Relaxed structures: Ia-3 Mg3P2(100) on P63/mmc WSe2(0001)

1 cell of Mg3P2(100) on 15 of WSe2(0001), with [010] along [7-5-20]; the film is strained by +1.3% and −2.5% in the plane and +0.6% along its normal. The learned potential PET-MAD placed the film on the substrate, for up to three pairs of terminations. DFT then relaxed up to 6 Å on each side of the interface, with the rest of the substrate held and the rest of the film rigid, and the same atoms of each slab alone.

The strained slab of Ia-3 Mg3P2(100) alone (96 Mg and 64 P atoms), relaxed in r2SCAN+rVV10:
160
Lattice="-3.2993 11.4292 0 -11.5476 -2.8573 0 0 0 40.32" pbc="T T F"
Mg -6.501 3.484 6.956
P -11.454 7.208 7.821
P -4.702 2.42 8.02
P -8.042 4.743 8.272
P -0.648 0.518 8.489
Mg -13.479 7.711 9.071
Mg -2.607 1.821 9.22
Mg -10.292 5.714 9.323
Mg -10.671 8.632 9.567
Mg -5.565 0.838 9.662
Mg -8.96 2.97 9.721
Mg -7.15 6.599 9.657
Mg -5.927 3.817 9.815
Mg -11.275 -0.831 10.18
Mg -4.806 10.423 10.192
Mg -2.278 6.268 10.558
P -1.675 3.581 10.976
P -10.962 3.772 10.991
P -5.118 5.89 11.018
P -2.892 8.907 11.001
P -9.167 -1.813 11.127
P -3.637 0.045 11.108
P -8.879 7.572 11.138
P -7.216 2.013 11.22
Mg -8.356 0.093 12.444
Mg -12.439 5.227 12.421
Mg -7.754 9.499 12.383
Mg -3.622 4.447 12.454
Mg -2.227 1.61 12.625
Mg -13.852 8.046 12.61
Mg -11.864 1.999 12.709
Mg -8.985 3.278 12.717
Mg -7.156 6.391 12.695
Mg -4.221 7.644 12.75
Mg -10.716 8.514 12.72
Mg -5.358 1.102 12.78
P -2.269 6.248 13.837
P -6.393 -0.894 13.876
P -9.828 1.296 14.135
P -4.055 2.725 14.145
P -12.031 6.917 14.147
P -6.257 8.344 14.136
P -0.62 0.534 14.405
P -8.043 4.82 14.445
Mg -11.152 -0.278 15.545
Mg -6.06 3.511 15.486
Mg -10.027 6.128 15.486
Mg -4.936 9.918 15.547
Mg -7.972 0.092 15.588
Mg -3.077 4.651 15.586
Mg -13.009 4.989 15.587
Mg -8.116 9.548 15.588
Mg -2.588 1.51 15.87
Mg -9.229 3.044 15.919
Mg -6.856 6.596 15.918
Mg -13.501 8.131 15.87
P -1.444 3.392 17.15
P -11.028 4.369 17.122
P -5.058 5.271 17.123
P -9.379 -1.345 17.178
P -3.409 -0.444 17.178
P -7.218 1.962 17.151
P -8.867 7.676 17.151
P -3.094 9.106 17.15
Mg -5.207 0.882 18.383
Mg -11.851 2.417 18.431
Mg -4.236 7.224 18.431
Mg -10.879 8.759 18.381
Mg -11.361 -0.726 18.714
Mg -6.466 3.833 18.713
Mg -9.622 5.805 18.712
Mg -4.727 10.366 18.714
Mg -8.377 0.412 18.816
Mg -3.286 4.204 18.755
Mg -12.801 5.437 18.755
Mg -7.71 9.226 18.815
P -6.393 -0.895 19.856
P -2.268 6.25 19.895
P -10.382 1.201 20.155
P -4.608 2.631 20.166
P -11.478 7.011 20.164
P -5.704 8.439 20.155
P -8.044 4.82 20.424
P -0.619 0.534 20.464
Mg -2.603 1.842 21.505
Mg -13.484 7.797 21.505
Mg -5.586 0.703 21.606
Mg -12.24 2.405 21.608
Mg -9.06 2.775 21.566
Mg -7.028 6.865 21.564
Mg -3.848 7.235 21.607
Mg -10.501 8.937 21.606
Mg -10.98 -0.548 21.938
Mg -6.078 3.845 21.889
Mg -10.011 5.796 21.889
Mg -5.105 10.187 21.938
P -9.182 -1.873 23.142
P -3.605 0.083 23.142
P -7.218 1.963 23.169
P -1.443 3.39 23.17
P -10.832 3.842 23.197
P -5.254 5.799 23.197
P -8.868 7.678 23.169
P -3.094 9.106 23.17
Mg -8.36 0.081 24.45
Mg -3.455 4.473 24.4
Mg -12.631 5.168 24.402
Mg -7.727 9.56 24.451
Mg -2.199 1.52 24.732
Mg -8.851 3.223 24.733
Mg -7.237 6.417 24.733
Mg -13.889 8.119 24.732
Mg -5.378 1.151 24.774
Mg -11.834 2.083 24.834
Mg -4.253 7.555 24.835
Mg -10.709 8.489 24.774
P -6.393 -0.894 25.915
P -2.269 6.248 25.875
P -9.828 1.296 26.174
P -4.055 2.725 26.184
P -12.031 6.917 26.185
P -6.257 8.344 26.174
P -0.62 0.534 26.444
P -8.043 4.82 26.483
Mg -4.958 9.967 27.52
Mg -11.144 -0.304 27.587
Mg -6.093 3.42 27.562
Mg -3.167 4.674 27.612
Mg -12.864 4.935 27.585
Mg -9.997 6.227 27.607
Mg -8.023 0.173 27.7
Mg -8.079 9.451 27.681
Mg -6.683 6.621 27.849
Mg -2.557 1.574 27.937
Mg -9.434 2.992 27.876
Mg -13.502 8.117 27.875
P -3.096 9.045 29.075
P -9.4 -1.407 29.191
P -3.378 -0.407 29.199
P -1.427 3.506 29.172
P -7.439 2.178 29.31
P -10.887 4.45 29.328
P -5.201 5.178 29.297
P -8.623 7.485 29.339
Mg -8.044 4.806 29.73
Mg -5.509 0.662 30.086
Mg -10.594 9.029 30.116
Mg -4.411 7.265 30.472
Mg -3.169 4.469 30.645
Mg -12.908 5.247 30.582
Mg -4.729 10.255 30.609
Mg -11.206 -0.439 30.742
Mg -11.544 2.502 30.971
Mg -7.713 9.246 31.103
Mg -8.372 0.524 31.234
P -6.364 -0.87 31.787
P -2.258 6.315 32.033
P -5.586 8.705 32.279
P -10.412 0.99 32.465
Mg -3.817 7.578 33.303
